Relaxed structures: R-3m Bi2Te3(0001) on Pm-3m TlBr(110)

5 cells of Bi2Te3(0001) on 4 of TlBr(110), with [10-10] along [001]; the film is strained by +3.9% and +1.8% in the plane and −3.6% along its normal. The learned potential PET-MAD placed the film on the substrate, for up to three pairs of terminations. DFT then relaxed up to 6 Å on each side of the interface, with the rest of the substrate held and the rest of the film rigid, and the same atoms of each slab alone.

The interface (30 Bi, 28 Br, 45 Te and 28 Tl atoms), relaxed in r2SCAN+rVV10:
131
Lattice="-7.9045 0 0 -3.9523 -11.1787 0 0 0 61.44" pbc="T T F"
Tl -7.921 -5.595 6.846
Tl -3.969 -5.595 6.846
Tl -3.969 -0.005 6.846
Tl -0.016 -0.005 6.846
Br -9.898 -8.376 6.852
Br -5.946 -8.376 6.852
Br -5.946 -2.787 6.852
Br -1.994 -2.787 6.852
Br -9.891 -11.174 9.589
Br -5.939 -11.174 9.589
Tl -7.91 -8.381 9.597
Tl -3.958 -8.381 9.597
Br -5.939 -5.585 9.589
Br -1.987 -5.585 9.589
Tl -7.91 -2.792 9.597
Tl -3.958 -2.792 9.597
Br -9.881 -8.384 12.469
Br -5.928 -8.384 12.469
Tl -7.904 -5.589 12.469
Tl -3.952 -5.589 12.469
Br -5.928 -2.795 12.469
Br -1.976 -2.795 12.469
Tl -3.952 0 12.469
Tl 0 0 12.469
Tl -7.904 -8.384 15.264
Tl -3.952 -8.384 15.264
Br -5.928 -5.589 15.264
Br -1.976 -5.589 15.264
Tl -7.904 -2.795 15.264
Tl -3.952 -2.795 15.264
Br -5.928 0 15.264
Br -1.976 0 15.264
Br -9.881 -8.384 18.058
Br -5.928 -8.384 18.058
Tl -7.904 -5.589 18.058
Tl -3.952 -5.589 18.058
Br -5.928 -2.795 18.058
Br -1.976 -2.795 18.058
Tl -3.952 0 18.058
Tl 0 0 18.058
Br -9.852 -11.174 20.883
Tl -7.891 -8.379 20.891
Tl -3.939 -8.386 20.931
Br -9.845 -5.59 20.884
Br -5.947 -5.585 20.884
Tl -7.891 -2.823 20.915
Tl -3.939 -2.764 20.918
Br -1.988 -0.002 20.884
Tl -3.941 -5.525 23.504
Tl -7.894 -0.08 23.52
Tl -7.894 -11.093 23.639
Br -9.886 -8.382 23.648
Br -5.871 -8.385 23.65
Tl -7.892 -5.66 23.671
Br -5.896 -2.777 23.654
Br -1.951 -2.808 23.654
Te -7.791 -8.284 26.935
Te -7.781 -3.833 26.938
Te -3.826 -1.567 26.939
Te -3.823 -10.517 26.965
Te -3.824 -6.058 26.972
Bi -6.462 -10.519 28.606
Bi -10.365 -8.285 28.599
Bi -6.468 -6.051 28.612
Bi -2.478 -3.813 28.588
Bi -6.435 -1.578 28.587
Te -9.075 -10.53 30.578
Te -5.124 -8.288 30.607
Te -9.076 -6.046 30.579
Te -5.12 -3.814 30.59
Te -1.168 -1.579 30.586
Bi -3.782 -10.519 32.579
Bi -7.734 -8.284 32.579
Bi -3.782 -6.048 32.579
Bi -7.734 -3.812 32.579
Bi -3.782 -1.576 32.579
Te -6.405 -10.523 34.231
Te -10.357 -8.287 34.231
Te -6.405 -6.051 34.231
Te -2.453 -3.815 34.231
Te -6.405 -1.58 34.231
Te -9.079 -10.52 37.122
Te -5.126 -8.284 37.122
Te -9.079 -6.048 37.122
Te -5.126 -3.813 37.122
Te -1.174 -1.577 37.122
Bi -3.798 -10.517 38.772
Bi -7.75 -8.281 38.772
Bi -3.798 -6.046 38.772
Bi -7.75 -3.81 38.772
Bi -3.798 -1.574 38.772
Te -6.422 -10.521 40.746
Te -10.374 -8.286 40.746
Te -6.422 -6.05 40.746
Te -2.47 -3.814 40.746
Te -6.422 -1.578 40.746
Bi -9.052 -10.519 42.722
Bi -5.099 -8.284 42.722
Bi -9.052 -6.048 42.722
Bi -5.099 -3.812 42.722
Bi -1.147 -1.576 42.722
Te -3.77 -10.523 44.374
Te -7.723 -8.287 44.374
Te -3.77 -6.051 44.374
Te -7.723 -3.815 44.374
Te -3.77 -1.58 44.374
Te -6.444 -10.52 47.264
Te -10.396 -8.284 47.264
Te -6.444 -6.048 47.264
Te -2.491 -3.813 47.264
Te -6.444 -1.577 47.264
Bi -9.067 -10.517 48.915
Bi -5.115 -8.281 48.915
Bi -9.067 -6.046 48.915
Bi -5.115 -3.81 48.915
Bi -1.163 -1.574 48.915
Te -3.765 -10.518 50.89
Te -7.717 -8.283 50.89
Te -3.765 -6.047 50.89
Te -7.717 -3.811 50.89
Te -3.765 -1.575 50.89
Bi -6.38 -10.516 52.907
Bi -10.332 -8.28 52.907
Bi -6.38 -6.045 52.907
Bi -2.428 -3.809 52.907
Bi -6.38 -1.573 52.907
Te -8.997 -10.519 54.551
Te -5.045 -8.283 54.551
Te -8.997 -6.048 54.551
Te -5.045 -3.812 54.551
Te -1.092 -1.576 54.551

The strained slab of R-3m Bi2Te3(0001) alone (30 Bi and 45 Te atoms), relaxed in r2SCAN+rVV10:
75
Lattice="-7.9045 0 0 -3.9523 -11.1787 0 0 0 40.96" pbc="T T F"
Te -3.82 -10.528 6.683
Te -7.772 -8.292 6.683
Te -3.82 -6.057 6.683
Te -7.772 -3.821 6.683
Te -3.82 -1.585 6.683
Bi -6.444 -10.526 8.327
Bi -10.396 -8.29 8.327
Bi -6.444 -6.054 8.327
Bi -2.492 -3.819 8.327
Bi -6.444 -1.583 8.327
Te -9.058 -10.528 10.318
Te -5.105 -8.293 10.318
Te -9.057 -6.057 10.318
Te -5.105 -3.821 10.318
Te -1.153 -1.585 10.318
Bi -3.764 -10.525 12.31
Bi -7.717 -8.29 12.31
Bi -3.764 -6.054 12.31
Bi -7.717 -3.818 12.31
Bi -3.764 -1.582 12.31
Te -6.387 -10.529 13.961
Te -10.34 -8.293 13.961
Te -6.387 -6.057 13.961
Te -2.435 -3.821 13.961
Te -6.387 -1.586 13.961
Te -9.061 -10.526 16.852
Te -5.109 -8.29 16.852
Te -9.061 -6.054 16.852
Te -5.109 -3.819 16.852
Te -1.156 -1.583 16.852
Bi -3.78 -10.523 18.503
Bi -7.732 -8.287 18.503
Bi -3.78 -6.052 18.503
Bi -7.732 -3.816 18.503
Bi -3.78 -1.58 18.503
Te -6.405 -10.527 20.477
Te -10.357 -8.291 20.477
Te -6.405 -6.056 20.477
Te -2.452 -3.82 20.477
Te -6.405 -1.584 20.477
Bi -9.034 -10.525 22.453
Bi -5.082 -8.29 22.453
Bi -9.034 -6.054 22.453
Bi -5.082 -3.818 22.453
Bi -1.129 -1.582 22.453
Te -3.752 -10.529 24.104
Te -7.705 -8.293 24.104
Te -3.752 -6.057 24.104
Te -7.705 -3.821 24.104
Te -3.752 -1.586 24.104
Te -6.426 -10.526 26.995
Te -10.378 -8.29 26.995
Te -6.426 -6.054 26.995
Te -2.474 -3.819 26.995
Te -6.426 -1.583 26.995
Bi -9.05 -10.523 28.646
Bi -5.097 -8.287 28.646
Bi -9.05 -6.052 28.646
Bi -5.097 -3.816 28.646
Bi -1.145 -1.58 28.646
Te -3.747 -10.524 30.621
Te -7.699 -8.289 30.621
Te -3.747 -6.053 30.621
Te -7.699 -3.817 30.621
Te -3.747 -1.581 30.621
Bi -6.362 -10.522 32.637
Bi -10.315 -8.287 32.637
Bi -6.362 -6.051 32.637
Bi -2.41 -3.815 32.637
Bi -6.362 -1.579 32.637
Te -8.979 -10.525 34.282
Te -5.027 -8.289 34.282
Te -8.979 -6.053 34.282
Te -5.027 -3.818 34.282
Te -1.074 -1.582 34.282
